Relaxed surfaces of Sr3GeO5 (I4cm)

Miller indices refer to the conventional cell with roughly a = 7.0 Å, c = 11.4 Å. A slab's termination, or an adsorbate's site, needn't be the most stable one. Unless it was free, the lattice is the bulk crystal's, which may come from another functional.

A (100) slab (6 Ge, 30 O and 18 Sr atoms), relaxed in r2SCAN with the first 18 atoms held:
54
Lattice="6.8776 0 0 0 11.2703 0 0 0 26.6734" pbc="T T F"
Sr 2.198 2.76 12.096
Sr 4.68 8.395 12.096
O 4.406 1.021 12.37
O 4.406 4.469 12.369
O 2.472 6.656 12.37
O 2.471 10.104 12.369
Sr 0 0.042 13.337
O 0 2.638 13.337
Ge 3.439 5.563 13.337
Sr 0 5.677 13.337
O 0 8.273 13.337
Ge 3.439 11.198 13.337
O 2.472 1.021 14.304
O 2.471 4.469 14.304
O 4.406 6.656 14.304
O 4.406 10.104 14.304
Sr 4.68 2.76 14.578
Sr 2.198 8.395 14.578
Sr 4.704 2.72 8.083
Sr 2.174 8.355 8.083
O 5.673 0.754 8.873
O 1.204 6.389 8.873
O 5.615 4.661 8.983
O 1.263 10.296 8.983
O 3.523 2.563 9.907
Ge 6.875 5.553 9.851
O 3.355 8.198 9.907
Ge 0.003 11.188 9.851
Sr 3.424 0.04 10.161
Sr 3.454 5.675 10.161
O 0.844 1.041 10.917
O 0.862 4.469 10.939
O 6.033 6.677 10.917
O 6.015 10.104 10.939
Sr 5.809 2.763 11.183
Sr 1.069 8.398 11.183
Sr 1.069 2.763 15.491
Sr 5.809 8.398 15.491
O 6.015 4.469 15.734
O 0.862 10.104 15.734
O 6.033 1.041 15.757
O 0.844 6.677 15.757
Sr 3.454 0.04 16.512
Sr 3.424 5.675 16.512
O 3.355 2.563 16.767
Ge 0.003 5.553 16.823
O 3.523 8.198 16.767
Ge 6.875 11.188 16.823
O 1.263 4.661 17.69
O 5.615 10.296 17.69
O 1.204 0.754 17.8
O 5.673 6.389 17.8
Sr 2.174 2.72 18.591
Sr 4.704 8.355 18.591

A (101) slab (4 Ge, 20 O and 12 Sr atoms), relaxed in r2SCAN with the first 15 atoms held:
36
Lattice="6.8776 0 0 -3.4388 6.6015 0 0 0 27.0137" pbc="T T F"
Sr 1.241 4.729 11.63
O 2.472 2.603 11.775
Ge 3.439 1.166 12.031
Sr 0 1.264 12.091
O -0.967 6.33 12.287
Sr -2.198 4.23 12.447
O 4.406 1.596 13.426
O 0 3.48 13.443
O 2.471 5.546 13.571
Sr 2.198 2.937 14.566
O 0.967 0.812 14.711
Ge 3.439 5.976 14.967
Sr 0 6.074 15.026
O 4.406 4.539 15.222
Sr -1.241 2.439 15.383
O 5.379 2.438 8.017
O 0.849 4.438 8.627
Sr 2.213 6.594 8.624
Ge -0.124 2.981 8.96
O 0.934 1.548 9.201
Sr 3.292 2.985 9.311
Sr -1.277 5.967 9.639
O 3.444 5.254 10.18
O 4.252 0.73 10.483
O -0.866 3.503 10.495
O 0.693 3.856 16.115
O 2.312 6.445 16.186
O 3.41 1.725 16.338
Sr 1.523 1.245 17.847
Ge 0.23 4.073 17.814
O -0.476 5.682 17.88
O -1.041 2.844 17.971
Sr 3.802 4.358 17.967
Sr 4.916 0.605 18.372
O 1.629 3.619 18.74
O 3.525 6.427 18.912

A (111) slab (10 Ge, 50 O and 30 Sr atoms), relaxed in r2SCAN with the first 32 atoms held:
90
Lattice="9.7263 0 0 -4.8632 12.2748 0 0 0 26.6083" pbc="T T F"
O 2.432 5.69 11.343
O 2.432 11.707 11.621
O 1.063 3.14 11.732
O 3.8 3.14 11.732
Sr -2.432 7.44 11.676
Ge 2.432 4.144 12.165
Ge 7.295 4.144 12.165
Sr 0 10.387 12.211
Sr 4.863 10.387 12.211
O -1.064 5.148 12.598
O 5.927 5.148 12.598
Sr 2.432 0.876 12.666
O 2.432 8.856 12.708
O 7.295 2.598 12.988
O 0 0.496 13.239
O 4.863 0.496 13.239
Sr 0.677 6.745 13.287
Sr 4.186 6.745 13.287
O -2.432 10.864 13.575
Sr 7.295 0.339 13.909
O 2.432 4.607 13.854
O -1.063 8.314 13.964
O 5.927 8.314 13.964
Sr 0 3.286 14.443
Sr 4.863 3.286 14.443
Ge -2.432 9.318 14.398
Ge 2.432 9.318 14.398
O 1.064 10.322 14.831
O 3.799 10.322 14.831
O 2.432 1.755 14.941
Sr 7.295 6.05 14.898
O 2.432 7.772 15.221
O 1.897 4.431 8.028
Ge 2.364 6.037 7.993
Sr 4.782 12.104 8.209
Sr 7.247 2.662 8.278
O 3.92 6.665 8.254
O 1.086 7.123 8.276
O -2.824 10.674 8.282
O -0.033 2.08 8.692
O 4.985 2.99 8.95
Sr 5.533 8.465 8.957
Sr -0.723 8.601 8.987
O 7.27 0.411 9.056
Sr 2.595 2.439 9.194
O -2.424 6.744 9.339
O 3.688 10.163 9.445
O 0.909 10.152 9.852
Ge -2.475 11.236 9.917
Ge 2.313 11.163 9.935
Sr 5.159 5.171 9.984
Sr -0.207 5.33 10.024
O 3.558 0.206 10.287
Sr 2.416 8.046 10.44
O 7.437 3.715 10.465
O -3.95 12.02 10.506
O -2.195 9.734 10.792
Sr 5.47 1.508 10.997
Sr 9.076 1.547 11.114
O -0.001 7.542 11.057
O 4.879 7.763 11.092
Sr -4.222 11.938 15.431
O -0.032 5.657 15.477
O 4.869 5.862 15.502
Sr -0.607 11.978 15.536
O 7.048 3.765 15.81
O 8.813 1.49 16.022
O -2.586 9.739 16.103
Sr 2.431 5.461 16.156
O 6.164 1.001 16.29
Sr 5.085 8.144 16.489
Ge 7.339 2.243 16.649
Ge 2.532 2.314 16.625
Sr -0.302 8.324 16.575
O 3.921 3.346 16.762
O 1.148 3.319 17.091
O -2.45 6.727 17.237
Sr 2.237 11.028 17.398
O 2.427 0.8 17.518
Sr 5.573 4.905 17.616
Sr -0.688 5.013 17.64
O -0.152 10.491 17.594
O 4.859 11.375 17.856
O 3.818 6.533 18.232
Sr 0.067 1.353 18.342
O 7.694 2.789 18.291
O 0.977 6.765 18.258
Sr -2.401 10.815 18.272
Ge 2.469 7.503 18.616
O 2.731 9.134 18.833

A (211) slab (8 Ge, 40 O and 24 Sr atoms), relaxed in r2SCAN with the first 28 atoms held:
72
Lattice="7.4435 0 0 -2.0885 12.0684 0 0 0 27.7132" pbc="T T F"
Ge 5.8 0.662 11.631
Sr 1.121 6.764 11.661
O 4.078 0.956 11.76
Sr 1.647 1.139 11.841
Sr 4.767 6.432 12.254
O 3.086 8.317 12.345
Sr 1.59 10.347 12.499
Sr 6.798 3.571 12.912
O 4.344 3.738 12.985
Ge 2.623 4.031 13.115
Sr 5.387 10.134 13.145
O 6.628 0.765 13.17
O 0.273 8.606 13.634
O 2.557 5.633 13.82
O -0.091 11.686 13.828
O -0.489 5.799 13.893
O 1.795 2.826 14.079
O 2.883 10.668 14.542
Sr 4.298 1.435 14.628
Ge -0.554 7.401 14.598
O 5.167 7.695 14.728
Sr 2.736 7.879 14.808
Sr 0.501 1.103 15.221
O 6.263 2.987 15.312
Sr 4.767 5.018 15.466
Sr 0.443 10.31 15.879
O 5.433 10.477 15.952
Ge 3.712 10.77 16.082
O 3.799 7.102 7.963
O 3.084 4.206 8.424
O -1.527 9.605 8.619
Ge 2.775 5.905 8.702
O 1.011 6.066 8.777
Sr 6.095 6.53 8.786
Sr -2.015 11.964 9.015
O 1.893 1.286 9.286
Sr 0.776 3.603 9.417
Sr 1.475 11.82 9.462
O 1.235 9.355 9.86
Sr 3.603 8.69 9.956
Ge -0.515 9.4 10.024
Sr 4.277 3.504 10.384
O 3.29 6.165 10.417
O 6.524 1.79 10.472
O 6.234 4.877 10.554
O 3.699 11.179 10.727
O -1.209 8.02 10.866
O -0.635 10.944 10.903
O 1.802 3.802 11.553
O 0.329 7.653 16.08
Sr 0.864 4.598 16.272
O 2.723 0.646 16.381
O 5.585 0.357 16.569
O 3.431 3.431 16.837
O 3.29 6.581 17.018
O 2.976 9.548 17.101
O 6.22 5.449 17.197
Sr 5.234 8.084 17.389
Ge 2.609 2.007 17.472
O 0.886 2.33 17.505
Sr 5.989 2.343 18.181
Sr 1.275 7.907 18.315
O 0.292 10.125 18.362
Sr 3.425 4.935 18.813
O 1.029 5.368 18.814
Sr 2.371 11.489 18.785
Ge -0.736 5.567 18.93
O 3.261 1.56 19.023
Sr -0.966 11.984 19.233
O -1.014 7.254 19.288
O 6.414 0.348 19.458
O 5.678 4.369 19.648

A (301) slab (10 Ge, 50 O and 30 Sr atoms), relaxed in r2SCAN with the first 41 atoms held:
90
Lattice="6.8776 0 0 -3.4388 17.2517 0 0 0 28.6937" pbc="T T F"
O 5.911 0.508 11.929
Sr 1.241 2.267 12.008
O 0 13.629 12.076
Sr 2.198 7.979 12.193
O 4.406 9.709 12.266
O 5.91 3.887 12.616
O 2.472 11.852 12.701
Ge 3.439 16.496 12.659
Sr 0 16.608 12.682
O 0.967 6.03 13.053
Sr -1.241 7.789 13.131
O 3.439 1.9 13.199
Sr -2.198 13.501 13.316
O 2.471 15.231 13.389
O 0.967 9.409 13.739
O 0.967 0.123 13.825
Ge 0 4.766 13.782
Sr 3.439 4.878 13.805
O -0.967 11.552 14.176
O 3.439 7.422 14.323
Sr 1.241 13.311 14.254
Sr 5.637 1.772 14.44
O 0.967 3.501 14.512
O -0.967 5.645 14.948
Ge 0 10.288 14.906
Sr 3.439 10.4 14.928
O -0.967 14.931 14.863
O 0.967 17.074 15.299
Sr 2.198 1.581 15.377
O 3.439 12.944 15.446
Sr 1.241 7.294 15.563
O -0.967 9.023 15.636
O 4.406 3.201 15.986
Ge 0 15.81 16.029
O 0.967 11.167 16.071
Sr 3.439 15.922 16.052
O 2.472 5.345 16.422
Sr 4.68 7.103 16.501
O 0 1.214 16.569
Sr -1.241 12.816 16.686
O 0.967 14.545 16.759
Sr 5.439 2.997 8.027
O 4.559 0.863 8.497
O -1.405 16.246 8.486
Sr 1.256 8.563 9.11
O 4.618 4.751 9.296
Ge -0.038 17.03 9.261
Sr 0.03 0.133 9.539
O 2.138 6.479 9.655
O -0.116 2.543 9.752
O 0.942 15.68 9.95
Sr -1.172 14.228 10.028
Ge 3.389 5.452 10.366
O 2.183 10.278 10.43
O 2.662 0.659 10.617
Sr -0.109 5.479 10.67
O 4.402 12.246 10.76
O 0.038 8.234 10.925
Sr 4.484 2.44 11.141
Sr 2.138 13.954 11.121
O 2.557 4.144 11.202
O -2.632 15.538 11.391
Ge 3.422 10.955 11.491
O 4.286 6.339 11.59
Sr -0.085 10.811 11.805
Sr 0.114 4.197 16.969
O 2.609 8.733 16.965
O -0.977 16.753 17.113
Ge 3.419 4.078 17.198
O 4.289 10.877 17.435
Sr 2.354 12.649 17.605
O -0.051 6.636 17.688
Sr 4.765 1.099 17.828
O 2.246 2.903 17.756
O -2.668 14.269 17.899
Sr 0.016 9.785 18.09
O 4.644 4.719 18.291
Ge 3.46 9.564 18.271
O 2.657 16.448 18.584
O 0.1 12.081 18.803
Sr 1.379 0.762 18.935
O 4.72 8.488 18.908
Ge 3.556 15.096 19.316
O 2.275 10.179 19.415
Sr 0.238 15.486 19.403
Sr -1.242 6.435 19.534
O 3.56 0.545 19.673
O 2.33 13.996 20.002
O -2.041 15.745 20.267
Sr 1.34 11.996 20.619
